Computed properties of LuAuO (P4/nmm)

This crystal was modelled from LaAuO (P4/nmm; itself a constructed crystal) by replacing La by Lu.

Method
The geometry is from r2SCAN (VASP, 520 eV cutoff) under symmetry constraints. Values from PBEsol (VASP) and the machine-learned potential SevenNet-l3i5+D3(BJ) follow a separate relaxation.

Computing times, on virtual CPUs of a shared AMD EPYC server
Method | k-points | One run
r2SCAN (VASP) | 6×6×3 | not given
r2SCAN (GPAW) | 6×6×3 | 14 min on 8 CPUs
PBEsol (VASP) | 6×6×3 | not given
mBJ (VASP) | 6×6×3 | not given
MS0 (VASP) | 6×6×3 | not given
SevenNet-l3i5+D3(BJ) | n/a | under 1 s on 1 CPU
One run is the wall time to compute the 6-atom cell from scratch, at fixed geometry with those k-points, plus any analysis of its bands, orbitals and charges, which differs between methods.

Structure
The crystal is tetragonal (P4/nmm). Its primitive cell in JSON:
{"lattice_angstrom": [[3.7962, 0.0, 0.0], [0.0, 3.7962, 0.0], [0.0, 0.0, 7.0276]], "species": ["O", "O", "Lu", "Lu", "Au", "Au"], "fractional": [[0.0, 0.0, 0.0], [0.5, 0.5, 0.0], [0.5, 0.0, 0.1544], [0.0, 0.5, 0.8456], [0.5, 0.0, 0.5773], [0.0, 0.5, 0.4227]]}

Stability
At 0 K, r2SCAN finds no imaginary vibration at the zone centre.

Properties
Formation energy (eV/atom): r2SCAN gives −2.416, PBEsol gives −2.232, SevenNet-l3i5+D3(BJ) gives −2.297
Volume per atom (Å³): r2SCAN gives 16.88, PBEsol gives 16.47, SevenNet-l3i5+D3(BJ) gives 16.42
Bulk modulus (GPa): PBEsol gives 103, SevenNet-l3i5+D3(BJ) gives 100
Shear modulus (GPa): PBEsol gives 34, SevenNet-l3i5+D3(BJ) gives 22
Debye temperature from elasticity (K): PBEsol gives 213, SevenNet-l3i5+D3(BJ) gives 172
Highest TO phonon at Γ (cm⁻¹): r2SCAN gives 572, PBEsol gives 568, SevenNet-l3i5+D3(BJ) gives 507

It has no band gap in r2SCAN.